Relaxed point defects in Sc2Si2O7 (P41212)

Each is one defect in a periodic cell, named by the atoms that it adds and removes. Nearby atoms may have rearranged, and its site needn't be the most stable one. Unless it was free, the lattice is the bulk crystal's, which may come from another functional.

One O vacancy (O55Sc16Si16, charge +2), loosely relaxed in r2SCAN:
87
Lattice="6.365 6.365 0 -6.365 6.365 0 0 0 11.6231" pbc="T T T"
O 1.992 8.354 0
O 2.014 5.509 0.531
O -4.351 5.582 0.54
O -0.361 4.212 0.822
O -0.342 10.588 0.835
Sc -2.38 5.463 1.336
Sc 3.997 5.479 1.315
Si 0.642 5.395 1.383
O -0.456 6.583 1.436
O 5.876 6.601 1.415
O -2.755 9.773 1.446
Si 0.636 11.804 1.389
Sc -0.848 2.264 1.527
O -2.744 3.43 1.479
Sc -0.767 8.611 1.525
Si 2.531 8.595 1.518
O 3.541 7.411 2.076
O -2.752 7.404 2.229
O 1.129 2.226 2.306
Si -3.654 8.756 2.277
O 1.165 8.661 2.39
O 1.205 5.129 2.898
O -5.176 5.205 2.904
O -2.281 5.155 3.429
O 4.146 5.206 3.431
O -1.053 2.794 3.753
O -1.043 9.136 3.768
O -3.485 9.178 3.951
Sc 4.093 7.182 4.239
Si -2.184 10.194 4.246
Si -2.24 3.799 4.301
Sc -2.169 7.019 4.286
O 2.937 9.08 4.344
O -0.235 0.461 4.423
Si -5.405 5.73 4.421
Si 1.012 5.686 4.416
O -0.19 6.768 4.422
Sc 0.794 2.341 4.506
Sc 0.918 8.73 4.475
O 2.181 6.695 4.98
O -4.211 6.759 4.964
O 0.94 4.311 5.284
O 0.869 10.725 5.281
O -1.99 4.377 5.811
O -2.187 10.54 5.812
O 4.36 7.233 6.344
O -2.054 7.303 6.34
O 0.328 8.547 6.643
O 0.395 2.155 6.66
Sc -4.024 7.159 7.117
Si -0.634 0.96 7.203
O -5.904 6.13 7.201
O 0.403 6.176 7.203
Sc 2.366 7.283 7.15
Si -0.679 7.377 7.208
Si -2.566 4.125 7.323
Sc 0.655 4.197 7.339
O 2.715 9.303 7.278
Si 3.83 4.18 7.378
Sc 0.817 10.457 7.387
O 2.816 2.878 7.675
O -3.57 5.313 7.872
O 2.77 5.319 7.853
O -1.209 4.083 8.193
O -1.158 10.511 8.194
O -1.158 1.189 8.721
O -1.236 7.57 8.726
O 2.297 7.529 9.234
Si 2.392 2.711 9.349
O -4.139 7.494 9.323
O 1.04 3.613 9.395
O 1.047 9.905 9.549
O -2.933 3.62 10.145
Sc -4.099 5.517 10.097
Sc 2.248 5.596 10.099
Si 2.232 8.895 10.106
O 3.41 3.611 10.179
O 0.22 5.909 10.188
Si -0.969 7.006 10.241
Si 5.441 7 10.235
O 0.238 12.24 10.208
Sc -0.9 3.984 10.286
Sc -0.885 10.361 10.309
O -2.151 6.002 10.802
O 4.224 6.022 10.789
O -0.782 2.013 11.084
O -0.856 8.378 11.093

One Sc vacancy (O56Sc15Si16, charge -3), loosely relaxed in r2SCAN:
87
Lattice="6.365 6.365 0 -6.365 6.365 0 0 0 11.6231" pbc="T T T"
O -4.365 8.304 0.007
O -4.385 5.397 0.508
O 1.992 5.633 0.526
O -0.198 4.126 0.75
O -0.481 10.679 0.783
Si 0.617 5.429 1.377
Sc 4.016 5.393 1.357
Sc -2.384 5.544 1.376
O -0.579 6.479 1.435
O 5.97 6.651 1.441
Si 0.598 11.741 1.369
Sc -0.798 2.274 1.548
O -2.661 3.451 1.467
Si -3.866 8.605 1.549
Si 2.596 8.613 1.515
O 3.384 3.543 1.552
O 3.637 7.432 2.058
O -3.06 7.332 2.156
O 1.104 2.32 2.401
O 1.306 8.648 2.426
O 1.197 5.186 2.896
O 1.147 11.519 2.903
O -2.291 5.203 3.478
O 4.123 5.228 3.465
O -1.039 2.824 3.772
O -1.052 9.192 3.98
Sc -2.196 7.299 4.105
Sc 4.114 7.208 4.228
Si -2.216 3.838 4.33
Sc 0.894 8.751 4.327
O -3.449 9.164 4.339
Si -2.228 10.23 4.341
O -0.222 0.458 4.426
Sc 0.925 2.367 4.445
Si -5.384 5.735 4.415
Si 0.982 5.716 4.415
O -0.195 6.815 4.423
O 2.977 9.099 4.419
O -4.202 6.765 4.944
O 2.19 6.69 4.974
O 0.886 4.342 5.281
O 0.926 10.743 5.302
O -1.956 4.366 5.852
O 4.298 4.462 5.858
O -2.014 7.279 6.235
O 4.359 7.281 6.342
O 0.382 2.146 6.662
O 0.38 8.496 6.688
Sc -3.942 7.282 7.131
Si -0.654 7.286 7.118
Sc 2.354 7.293 7.125
Si -0.631 0.96 7.196
O -5.902 6.135 7.23
O 0.466 6.112 7.15
O 2.74 2.955 7.324
O 2.738 9.318 7.325
Si -2.525 4.136 7.357
Sc 0.817 4.096 7.385
Si 3.823 4.158 7.378
Sc 0.802 10.454 7.376
O -3.532 5.335 7.869
O 2.806 5.338 7.923
O -1.146 4.057 8.201
O -1.167 10.409 8.217
O -1.3 7.34 8.603
O 5.165 7.537 8.707
O -4.057 7.526 9.238
O 2.246 7.542 9.224
O 1.028 3.494 9.547
O 1.071 9.963 9.548
Si 2.225 2.518 10.127
O -2.926 3.625 10.065
Sc -4.108 5.542 10.079
Sc 2.261 5.567 10.105
O 0.225 5.85 10.118
Si 2.228 8.915 10.092
O 3.389 3.642 10.164
Si -0.964 6.958 10.165
Si 5.399 6.99 10.229
O 0.242 12.297 10.181
Sc -0.904 3.981 10.318
Sc -0.899 10.256 10.415
O -2.147 5.969 10.772
O 4.197 6.027 10.78
O -0.788 8.351 10.871
O -0.9 2.001 11.073
O 2.089 8.39 11.609

One Sc vacancy (O56Sc15Si16, charge -2, atomic moments summing to 0.9 μB), loosely relaxed in r2SCAN:
87
Lattice="6.365 6.365 0 -6.365 6.365 0 0 0 11.6231" pbc="T T T"
O -4.368 8.31 0.004
O -4.39 5.403 0.504
O 2.047 5.62 0.514
O -0.235 4.198 0.806
O -0.47 10.66 0.799
O -0.533 6.436 1.337
Si 0.727 5.406 1.389
Sc 4.053 5.385 1.362
Sc -2.497 5.518 1.375
O 5.968 6.638 1.446
Si 0.598 11.732 1.376
O -2.7 3.442 1.475
O 3.401 3.544 1.545
Si -3.852 8.611 1.539
Si 2.58 8.581 1.509
Sc -0.821 2.248 1.574
O 3.647 7.427 2.048
O -3.019 7.345 2.14
O 1.108 2.326 2.379
O 1.266 8.558 2.411
O 1.225 5.217 2.914
O 1.163 11.511 2.904
O -2.277 5.218 3.444
O 4.112 5.236 3.47
O -1.042 2.829 3.757
O -1.059 9.196 3.97
Sc -2.21 7.308 4.136
Sc 4.109 7.208 4.239
Si -2.223 3.847 4.298
O 2.952 9.119 4.344
O -3.454 9.165 4.337
Si -2.235 10.237 4.345
O -0.223 0.463 4.41
Sc 0.919 2.372 4.449
Si -5.388 5.735 4.416
Si 0.979 5.736 4.437
O -0.209 6.822 4.396
Sc 0.874 8.756 4.366
O -4.204 6.766 4.937
O 2.18 6.718 4.988
O 0.883 4.352 5.277
O 0.917 10.743 5.301
O -1.985 4.366 5.823
O 4.301 4.461 5.862
O -2.015 7.271 6.265
O 4.359 7.292 6.347
O 0.382 2.154 6.652
O 0.371 8.504 6.674
Sc -3.957 7.285 7.125
Si -0.652 7.296 7.14
Sc 2.354 7.293 7.131
Si -0.629 0.97 7.202
O -5.907 6.139 7.228
O 0.462 6.116 7.159
O 2.738 2.955 7.326
Si -2.54 4.138 7.332
O 2.727 9.316 7.312
Sc 0.825 4.097 7.381
Si 3.825 4.155 7.383
Sc 0.791 10.462 7.382
O -3.539 5.336 7.865
O 2.809 5.34 7.925
O -1.157 4.065 8.178
O -1.168 10.409 8.226
O -1.267 7.381 8.638
O -1.179 1.193 8.72
O -4.05 7.522 9.236
O 2.248 7.535 9.226
O 1.029 3.497 9.548
O 1.062 9.952 9.554
Sc -4.109 5.54 10.05
Si 2.229 2.516 10.12
O -2.93 3.62 10.074
Sc 2.288 5.558 10.075
O 0.229 5.84 10.148
Si 2.224 8.909 10.09
O 3.399 3.634 10.164
Si -0.957 6.955 10.191
Si 5.417 6.997 10.24
O 0.253 12.294 10.197
Sc -0.916 3.974 10.274
Sc -0.899 10.252 10.425
O -2.145 5.963 10.797
O 4.215 6.025 10.782
O -0.791 8.332 10.946
O -0.883 2.015 11.095
O 2.071 8.377 11.606

One Si vacancy (O56Sc16Si15, charge -4), loosely relaxed in r2SCAN:
87
Lattice="6.365 6.365 0 -6.365 6.365 0 0 0 11.6231" pbc="T T T"
O 1.968 8.442 0.013
O -4.395 5.439 0.494
O 1.97 5.455 0.5
O -0.399 4.184 0.861
O -0.435 10.543 0.87
Sc 3.974 5.41 1.168
O 5.879 6.588 1.345
Si 0.578 11.737 1.318
Sc -2.42 5.444 1.386
Si 0.624 5.37 1.385
Sc -0.87 2.229 1.542
O -2.766 3.414 1.537
O -0.496 6.527 1.537
Si -3.863 8.558 1.521
Si 2.507 8.585 1.532
O -2.789 9.756 1.518
Sc -0.844 8.617 1.69
O 3.531 7.39 2.025
O -2.873 7.376 2.073
O 1.108 2.242 2.345
O 1.15 8.62 2.398
O 1.154 11.555 2.835
O 1.174 5.088 2.903
O 4.077 5.191 3.302
O -2.362 5.173 3.477
O -1.064 2.822 3.73
O -1.092 9.174 3.791
Sc 4.054 7.128 4.23
Si -2.283 10.226 4.224
O -0.297 0.433 4.294
Si -2.257 3.8 4.32
Si -5.452 5.727 4.349
O 2.939 9.05 4.347
O -3.515 9.187 4.268
Si 0.924 5.679 4.403
O -0.237 6.784 4.352
Sc -2.28 7.2 4.393
Sc 0.868 2.348 4.455
Sc 0.877 8.663 4.574
O 2.174 6.588 4.938
O -4.315 6.772 4.88
O 0.879 10.726 5.2
O 0.732 4.347 5.292
O 4.292 4.508 5.695
O -2.009 4.366 5.832
O -2.235 7.442 6.25
O 4.388 7.397 6.256
O 0.812 8.448 6.494
O 0.421 2.06 6.588
Sc -3.909 7.398 7.112
Si -0.642 0.912 7.175
O -6.002 6.031 7.197
Sc 2.398 7.303 7.189
O 2.677 3.233 7.348
Si 3.95 4.243 7.271
Sc 0.907 10.314 7.271
Sc 0.715 4.05 7.372
Si -2.514 4.249 7.38
O 2.872 9.364 7.475
O 1.209 5.798 7.841
O -3.554 5.413 7.864
O -1.023 10.115 7.916
O 3.619 5.616 8.039
O -1.163 4.231 8.245
O -1.084 1.325 8.698
O -1.208 7.846 9.044
O -4.071 7.576 9.223
O 2.339 7.619 9.286
O 0.99 3.522 9.578
O 1.081 9.962 9.551
Sc 2.228 5.61 9.783
Sc -0.971 9.697 9.903
Sc -4.186 5.598 10.021
Si 2.197 2.558 10.099
O 3.39 3.655 10.136
Si 2.261 8.969 10.123
O -2.932 3.7 10.191
Si 5.358 7.03 10.205
O 0.213 12.359 10.218
Sc -0.913 4.02 10.318
O 0.179 5.883 10.344
Si -1 6.976 10.351
O 4.093 6.176 10.782
O -2.212 5.984 10.862
O -0.916 2.044 11.099
O -0.881 8.25 11.371
O -4.373 8.347 11.611

One Si vacancy (O56Sc16Si15, charge -3, atomic moments summing to 0.9 μB), loosely relaxed in r2SCAN:
87
Lattice="6.365 6.365 0 -6.365 6.365 0 0 0 11.6231" pbc="T T T"
O 1.98 8.434 0.002
O -4.394 5.438 0.492
O 1.961 5.471 0.512
O -0.389 4.188 0.847
O -0.437 10.544 0.85
Sc 3.983 5.407 1.188
O 5.877 6.587 1.338
Si 0.579 11.736 1.315
Sc -2.424 5.45 1.383
Si 0.62 5.369 1.409
Sc -0.866 2.231 1.531
O -2.759 3.413 1.528
O -0.496 6.526 1.55
Si -3.863 8.559 1.518
Si 2.51 8.586 1.526
O -2.793 9.762 1.522
Sc -0.842 8.612 1.697
O 3.533 7.39 2.025
O -2.872 7.378 2.07
O 1.105 2.242 2.341
O 1.156 8.624 2.398
O 1.143 11.548 2.835
O 1.172 5.075 2.924
O 4.079 5.191 3.314
O -2.368 5.172 3.466
O -1.063 2.823 3.726
O -1.09 9.167 3.788
Sc 4.056 7.133 4.21
Si -2.286 10.211 4.213
O -0.297 0.434 4.301
Si -2.256 3.803 4.311
O -3.517 9.176 4.258
Sc 0.872 2.343 4.433
Si -5.455 5.721 4.351
Si 0.933 5.68 4.423
O -0.231 6.782 4.37
Sc -2.279 7.187 4.385
O 2.94 9.05 4.367
Sc 0.873 8.668 4.568
O -4.314 6.764 4.885
O 2.179 6.601 4.953
O 0.872 10.721 5.208
O 0.757 4.351 5.33
O 4.284 4.46 5.704
O -1.991 4.382 5.818
O -2.227 7.437 6.249
O 4.387 7.355 6.258
O 0.807 8.46 6.521
O 0.399 2.059 6.587
Sc -3.907 7.356 7.097
Si -0.634 0.894 7.161
O -5.976 6.034 7.182
Sc 2.435 7.413 7.157
O 2.664 3.153 7.34
Si 3.912 4.168 7.252
Sc 0.9 10.335 7.289
Sc 0.718 3.947 7.374
Si -2.49 4.279 7.363
O 2.9 9.391 7.462
O -3.539 5.417 7.871
O 1.32 5.778 7.856
O 3.394 5.551 7.984
O -1.06 10.247 7.987
O -1.127 4.269 8.223
O -1.132 1.252 8.678
O -1.197 7.917 9.047
O -4.081 7.573 9.219
O 2.355 7.621 9.273
O 1.089 9.959 9.539
O 0.98 3.514 9.567
Sc 2.224 5.631 9.904
Sc -4.178 5.603 10.026
Sc -0.962 9.765 9.982
Si 2.196 2.555 10.099
O 3.375 3.667 10.139
Si 2.271 8.971 10.115
O -2.92 3.703 10.174
Si 5.362 7.02 10.208
O 0.204 12.333 10.213
Sc -0.914 4.041 10.328
O 0.181 5.915 10.292
Si -1.008 7.007 10.332
O -2.207 5.998 10.844
O 4.098 6.16 10.782
O -0.914 2.044 11.076
O -0.878 8.255 11.379
O -4.375 8.346 11.609

One interstitial O atom (O57Sc16Si16, charge -2), loosely relaxed in r2SCAN:
89
Lattice="6.365 6.365 0 -6.365 6.365 0 0 0 11.6231" pbc="T T T"
O -4.454 4.624 0.344
O 2.032 5.489 0.506
O -0.309 4.188 0.773
O -0.493 10.663 0.845
O -4.327 6.719 1.053
Si 0.633 5.409 1.332
O -0.45 6.6 1.324
Si 0.771 11.862 1.26
Sc 4.011 5.364 1.362
Sc -2.597 5.517 1.365
O 5.873 6.593 1.394
Si -3.884 8.368 1.471
Si 2.584 8.602 1.507
O -2.778 9.683 1.465
Sc -0.75 2.263 1.557
O -2.627 3.381 1.565
Sc -0.853 8.669 1.593
O 3.536 7.375 2.101
O -2.566 7.519 2.257
O 1.189 8.67 2.344
O 1.183 2.314 2.455
O 1.157 5.213 2.872
O 1.155 11.495 2.862
O -2.319 5.198 3.449
O 4.027 5.182 3.464
O -1.025 2.81 3.781
O -0.994 9.246 3.793
Sc 4.109 7.182 4.201
Si -2.219 3.822 4.289
Sc -2.25 7.183 4.268
O 2.958 9.091 4.333
Si -2.216 10.193 4.338
O -0.232 0.43 4.388
Si -5.393 5.709 4.367
Si 0.967 5.737 4.392
O -0.22 6.839 4.401
Sc 0.934 8.759 4.428
O -3.386 9.088 4.431
Sc 0.945 2.355 4.46
O -4.221 6.727 4.953
O 2.156 6.737 4.958
O 0.902 4.368 5.259
O 0.927 10.726 5.279
O -2.003 4.381 5.809
O -1.968 10.757 5.848
O 4.366 7.274 6.328
O -2.015 7.246 6.382
O 0.385 2.153 6.657
O 0.357 8.525 6.656
Sc 2.377 7.298 7.123
Si -0.629 0.965 7.188
O -5.894 6.144 7.233
O 0.466 6.151 7.224
Sc -3.99 7.295 7.194
Si -0.637 7.335 7.223
O 2.755 2.962 7.325
Si -2.537 4.156 7.333
O 2.735 9.327 7.277
Sc 0.821 4.124 7.352
Si 3.846 4.16 7.366
Sc 0.823 10.474 7.369
O -3.552 5.334 7.893
O 2.829 5.358 7.859
O -1.152 4.101 8.166
O -1.135 10.473 8.206
O -1.161 1.175 8.711
O -1.183 7.54 8.742
O 2.276 7.544 9.199
O -4.081 7.563 9.299
O 1.03 3.615 9.443
O 1.035 9.892 9.532
O -2.906 3.604 10.023
O 3.433 3.679 10.026
Si 2.199 2.628 10.07
Sc -4.106 5.494 10.132
Sc 2.266 5.595 10.071
Si 2.242 8.907 10.093
O 0.221 5.925 10.217
Si 5.406 7.015 10.245
Sc -0.898 3.997 10.298
Si -0.973 7.011 10.277
Sc -0.909 10.376 10.342
O 0.254 12.308 10.268
O 4.217 6.005 10.749
O -2.174 6.006 10.812
O -0.917 2.03 11.075
O -0.899 8.401 11.099
O 1.829 2.414 11.603
O 2.133 8.278 11.589

One interstitial O atom (O57Sc16Si16, charge -1, atomic moments summing to 0.9 μB), loosely relaxed in r2SCAN:
89
Lattice="6.365 6.365 0 -6.365 6.365 0 0 0 11.6231" pbc="T T T"
O -4.442 4.854 0.342
O 2.026 5.506 0.492
O -0.306 4.183 0.781
O -0.459 10.643 0.84
Si 0.643 5.406 1.337
O -0.453 6.587 1.332
Sc 3.991 5.392 1.354
Sc -2.475 5.517 1.375
O -4.338 6.583 1.358
O 5.843 6.591 1.432
Si 0.678 11.824 1.381
Si -3.825 8.432 1.483
Si 2.571 8.596 1.528
O -2.78 9.742 1.451
Sc -0.778 2.267 1.559
O -2.666 3.403 1.553
Sc -0.82 8.668 1.581
O 3.536 7.385 2.086
O -2.539 7.552 2.207
O 1.198 2.305 2.408
O 1.179 8.643 2.36
O 1.173 5.207 2.872
O 1.022 11.363 2.942
O -2.322 5.209 3.442
O 4.029 5.19 3.454
O -1.021 2.823 3.746
O -1.007 9.236 3.792
Sc 4.102 7.174 4.219
Si -2.219 3.824 4.277
Sc -2.239 7.195 4.266
O 2.958 9.093 4.315
Si -2.223 10.198 4.327
O -0.233 0.439 4.402
Sc 0.935 2.361 4.447
Si -5.419 5.69 4.412
Si 0.969 5.737 4.393
O -0.22 6.836 4.39
Sc 0.927 8.768 4.443
O -3.396 9.089 4.405
O -4.22 6.715 4.926
O 2.155 6.736 4.967
O 0.898 4.364 5.255
O 0.929 10.717 5.333
O -1.992 4.368 5.799
O 4.387 4.401 5.836
O 4.362 7.277 6.328
O -2.01 7.252 6.364
O 0.386 2.151 6.634
O 0.366 8.515 6.658
Sc -3.994 7.304 7.132
Sc 2.375 7.295 7.132
Si -0.63 0.969 7.185
O -5.897 6.145 7.235
O 0.463 6.142 7.23
Si -0.636 7.33 7.219
O 2.746 2.971 7.308
Si -2.53 4.144 7.319
Sc 0.82 4.117 7.346
O 2.739 9.32 7.295
Si 3.842 4.163 7.353
Sc 0.813 10.464 7.378
O -3.538 5.339 7.863
O 2.832 5.359 7.87
O -1.15 4.088 8.164
O -1.143 10.462 8.2
O -1.169 1.197 8.706
O -1.182 7.548 8.736
O 2.275 7.544 9.23
O -4.067 7.554 9.219
O 1.041 3.583 9.481
O 1.049 9.928 9.54
Si 2.232 2.588 10.046
O -2.911 3.632 10.047
O 3.434 3.669 10.044
Sc -4.091 5.536 9.988
Sc 2.26 5.577 10.052
Si 2.244 8.923 10.088
O 0.199 5.91 10.217
Si 5.41 7.018 10.23
O 0.266 12.322 10.233
Sc -0.891 3.986 10.281
Si -0.977 7.021 10.27
Sc -0.91 10.387 10.319
O 4.225 6.003 10.747
O -2.21 6.058 10.82
O -0.904 2.023 11.084
O -0.881 8.41 11.095
O 1.952 2.167 11.566
O 2.067 8.387 11.612

One interstitial Sc atom (O56Sc17Si16, charge +3), loosely relaxed in r2SCAN:
89
Lattice="6.365 6.365 0 -6.365 6.365 0 0 0 11.6231" pbc="T T T"
O 2.39 2.404 0.007
Sc -5.326 7.392 0.01
O 1.948 8.306 -0.001
O -4.395 5.625 0.55
O 1.985 5.427 0.562
O -0.164 10.437 0.759
O -0.437 4.193 0.858
Sc -2.339 5.492 1.344
Sc 3.934 5.536 1.338
Si 0.616 5.353 1.414
O 5.95 6.51 1.388
O -0.459 6.557 1.422
O -2.842 3.461 1.458
Sc -0.776 8.577 1.535
Si 2.476 8.587 1.515
Si 0.642 11.617 1.486
O -2.502 9.92 1.561
Sc -1.012 2.352 1.675
Si -3.665 8.817 1.788
O -2.742 7.46 2.037
O 1.096 2.151 2.051
O 3.565 7.463 2.073
O 1.142 8.604 2.416
O 1.145 5.08 2.931
O 1.209 11.47 2.971
O -2.329 5.197 3.419
O 4.105 5.24 3.494
O 2.795 2.797 3.744
O -1.041 2.864 3.722
O -1.091 9.113 3.795
Sc -2.224 7.119 4.22
Si -2.303 10.151 4.2
Si -2.26 3.842 4.305
Sc 4.065 7.171 4.284
O 2.936 9.099 4.341
O -0.224 0.491 4.356
Si 0.965 5.673 4.449
O -0.24 6.753 4.421
Sc 0.857 2.368 4.458
Si -5.416 5.74 4.461
Sc 0.886 8.712 4.495
O 2.133 6.715 4.972
O -4.223 6.772 4.987
O 0.954 4.294 5.318
O 0.816 10.734 5.311
O -1.974 4.386 5.811
O -2.368 10.356 5.807
O 4.376 7.172 6.313
O -2.062 7.308 6.302
O 0.406 2.136 6.631
O 0.359 8.489 6.648
Sc 2.358 7.244 7.126
Si -0.618 0.941 7.163
O 0.399 6.116 7.2
Sc -3.987 7.221 7.167
Si -0.682 7.319 7.171
Si -2.514 4.1 7.32
O -5.864 6.136 7.27
O 2.741 9.296 7.28
Sc 0.812 10.423 7.34
Sc 0.77 4.127 7.404
Si 3.79 4.052 7.417
O 2.759 5.27 7.827
O 2.791 2.793 7.855
O -3.491 5.32 7.903
O -1.12 10.458 8.123
O -1.157 4.027 8.203
O -1.277 7.501 8.687
O 5.116 7.567 8.656
O 2.247 7.503 9.206
O 1.105 9.924 9.549
O 1.103 3.621 9.587
O -4.2 7.46 9.587
Si 2.45 2.696 9.875
Sc -4.005 5.345 9.946
O 3.561 3.854 10.054
Sc 2.22 5.587 10.084
Si 5.268 6.999 10.139
Si 2.23 8.837 10.107
O -2.893 3.516 10.165
O 0.199 5.902 10.201
Si -1.006 6.974 10.205
O 0.162 12.308 10.237
Sc -0.863 4.019 10.278
Sc -0.823 10.294 10.28
O -2.165 5.921 10.764
O 4.088 6.188 10.86
O -0.727 1.96 11.078
O -0.936 8.343 11.057

One interstitial Sc atom (O56Sc17Si16, charge +4, atomic moments summing to 0.9 μB), loosely relaxed in r2SCAN:
89
Lattice="6.365 6.365 0 -6.365 6.365 0 0 0 11.6231" pbc="T T T"
Sc 1.096 1.116 0.018
O -3.757 8.703 0.059
O 1.985 5.458 0.544
O -4.422 5.647 0.553
O -0.291 10.489 0.808
O -0.428 4.185 0.86
Sc -2.348 5.477 1.346
Sc 3.941 5.569 1.275
Si 0.625 5.348 1.406
O -0.458 6.548 1.414
O 5.956 6.566 1.351
O -2.845 3.455 1.459
Sc -0.764 8.544 1.525
Si 2.467 8.586 1.504
O -2.68 9.873 1.455
Si 0.609 11.645 1.481
Sc -1.029 2.35 1.663
Si -3.693 8.732 2.042
O 1.073 2.119 2.081
O 3.551 7.45 2.058
O -2.725 7.416 2.158
O 1.133 8.607 2.402
O 1.16 5.075 2.92
O 1.193 11.481 2.958
O -2.326 5.157 3.421
O 4.127 5.185 3.418
O -1.063 2.827 3.731
O 2.78 2.826 3.743
O -1.109 9.099 3.76
Si -2.278 10.149 4.215
Si -2.274 3.811 4.315
Sc -2.193 7.038 4.265
Sc 4.058 7.148 4.273
O -0.24 0.47 4.36
Si 0.978 5.655 4.439
O -0.219 6.743 4.422
O 2.921 9.07 4.352
Sc 0.803 2.344 4.496
Si -5.422 5.73 4.451
Sc 0.878 8.709 4.49
O 2.153 6.678 4.972
O -4.231 6.769 4.982
O 0.942 4.279 5.311
O 0.807 10.726 5.302
O 3.978 3.981 5.806
O -1.983 4.386 5.81
O 4.379 7.164 6.311
O -2.063 7.311 6.321
O 0.417 2.133 6.64
O 0.353 8.498 6.635
Sc -3.997 7.191 7.142
Sc 2.358 7.249 7.119
Si -0.62 0.939 7.171
O 0.392 6.128 7.2
Si -0.681 7.337 7.187
Si -2.52 4.101 7.323
O -5.857 6.139 7.278
O 2.74 9.295 7.28
Sc 0.828 10.427 7.339
Si 3.808 4.083 7.417
Sc 0.739 4.156 7.391
O 2.742 5.265 7.808
O -3.494 5.323 7.907
O -3.52 9.145 7.884
O -1.106 10.484 8.113
O -1.163 4.037 8.202
O -1.267 7.531 8.703
O 5.122 7.581 8.655
O 2.239 7.511 9.197
O 1.114 3.621 9.571
O -4.187 7.491 9.625
O 1.108 9.941 9.55
Si 2.505 2.732 9.672
Sc -4.005 5.362 9.965
O 3.572 3.88 10.054
Sc 2.22 5.597 10.07
Si 5.281 7.021 10.141
Si 2.232 8.845 10.096
O -2.895 3.53 10.164
O 0.198 5.903 10.195
Si -1 6.985 10.217
Sc -0.861 4.025 10.277
Sc -0.814 10.315 10.273
O 0.179 12.343 10.266
O -2.16 5.931 10.777
O 4.086 6.218 10.853
O -0.696 1.981 11.07
O -0.9 8.358 11.064
O 1.936 8.323 11.612

One interstitial Sc atom (O56Sc17Si16, charge +2, atomic moments summing to 0.8 μB), loosely relaxed in r2SCAN:
89
Lattice="6.365 6.365 0 -6.365 6.365 0 0 0 11.6231" pbc="T T T"
O 2.334 2.35 0.031
Sc -5.409 7.311 0.016
O 2.002 5.414 0.527
O -4.416 5.52 0.597
O -0.399 4.173 0.834
O -0.265 10.452 0.8
Sc 3.949 5.5 1.34
Si 0.634 5.346 1.386
Sc -2.342 5.456 1.356
O -0.448 6.544 1.401
O 5.954 6.482 1.431
O -2.813 3.449 1.467
Si 2.504 8.583 1.512
Si 0.63 11.569 1.535
Sc -0.946 2.306 1.64
Sc -0.773 8.563 1.575
O -2.57 9.883 1.618
Si -3.679 8.741 1.719
O -2.736 7.437 2.055
O 3.568 7.434 2.052
O 1.152 2.156 2.214
O 1.161 8.602 2.402
O 1.17 5.102 2.907
O 1.192 11.427 3.016
O -2.314 5.199 3.429
O 4.104 5.239 3.454
O -1.033 2.846 3.732
O -1.031 9.155 3.775
O -3.472 9.107 4.016
Si -2.243 10.177 4.232
Si -2.24 3.834 4.303
Sc -2.242 7.147 4.258
Sc 4.082 7.175 4.253
O 2.945 9.098 4.327
O -0.217 0.466 4.382
Sc 0.894 2.358 4.45
Si 0.965 5.692 4.423
O -0.238 6.774 4.397
Si -5.41 5.721 4.5
Sc 0.907 8.72 4.498
O -4.212 6.738 5.011
O 2.135 6.728 4.954
O 0.943 4.318 5.291
O 0.858 10.712 5.346
O -1.982 4.38 5.814
O -2.145 10.581 5.796
O 4.351 7.208 6.281
O -2.036 7.295 6.326
O 0.366 2.146 6.609
O 0.372 8.491 6.665
Si -0.641 0.945 7.127
Sc 2.361 7.265 7.122
O -5.888 6.144 7.25
O 0.42 6.116 7.221
Sc -3.996 7.259 7.182
Si -0.663 7.318 7.195
Si -2.522 4.121 7.328
O 2.741 9.306 7.3
Sc 0.801 4.106 7.363
Si 3.814 4.111 7.362
Sc 0.817 10.44 7.371
O 2.734 2.892 7.518
O 2.799 5.324 7.841
O -3.505 5.331 7.902
O -1.153 4.041 8.196
O -1.128 10.456 8.151
O 5.073 7.552 8.612
O -1.257 7.523 8.708
O 2.243 7.52 9.217
O -4.186 7.532 9.44
O 1.085 3.621 9.582
O 1.075 9.928 9.568
Si 2.369 2.682 9.992
O 3.522 3.777 9.999
Sc -4.051 5.418 9.99
Sc 2.206 5.588 10.036
Si 5.222 6.988 10.091
Si 2.224 8.863 10.108
O -2.911 3.546 10.157
O 0.186 5.91 10.216
Si -1.013 6.99 10.229
O 0.137 12.316 10.197
Sc -0.901 4.014 10.268
Sc -0.86 10.307 10.271
O -2.183 5.957 10.791
O 4.101 6.085 10.812
O -0.833 1.939 11.034
O -0.949 8.36 11.086
O 1.959 8.316 11.621
